Relaxed point defects in W (Im-3m)

Each is one defect in a periodic cell, named by the atoms that it adds and removes. Nearby atoms may have rearranged, and its site needn't be the most stable one. Unless it was free, the lattice is the bulk crystal's, which may come from another functional.

Ag in place of one W atom (AgW53), relaxed in r2SCAN:
54
Lattice="0 0 -9.5066 0 9.5066 0 9.5066 0 0" pbc="T T T"
W 1.61 1.61 -7.897
W 4.753 1.586 -7.921
W 7.897 1.61 -7.897
W 1.586 4.753 -7.921
W 4.753 4.753 -7.923
W 7.921 4.753 -7.921
W 1.61 7.897 -7.897
W 4.753 7.921 -7.921
W 7.897 7.897 -7.897
W 0 0 -6.361
W 3.17 0 -6.337
W 6.337 0 -6.337
W 0 3.17 -6.337
W 3.173 3.173 -6.334
W 6.334 3.173 -6.334
W 0 6.337 -6.337
W 3.173 6.334 -6.334
W 6.334 6.334 -6.334
W 1.586 1.586 -4.753
W 4.753 1.584 -4.753
W 7.921 1.586 -4.753
W 1.584 4.753 -4.753
W 4.753 4.753 -4.753
W 7.923 4.753 -4.753
W 1.586 7.921 -4.753
W 4.753 7.923 -4.753
W 7.921 7.921 -4.753
W 3.17 0 -3.17
W 6.337 0 -3.17
W 0 3.17 -3.17
W 3.173 3.173 -3.173
W 6.334 3.173 -3.173
W 0 6.337 -3.17
W 3.173 6.334 -3.173
W 6.334 6.334 -3.173
W 0 0 -3.145
W 1.61 1.61 -1.61
W 4.753 1.586 -1.586
W 7.897 1.61 -1.61
W 1.586 4.753 -1.586
W 4.753 4.753 -1.584
W 7.921 4.753 -1.586
W 1.61 7.897 -1.61
W 4.753 7.921 -1.586
W 7.897 7.897 -1.61
Ag 0 0 0
W 3.145 0 0
W 6.361 0 0
W 0 3.145 0
W 3.17 3.17 0
W 6.337 3.17 0
W 3.17 6.337 0
W 6.337 6.337 0
W 0 6.361 0
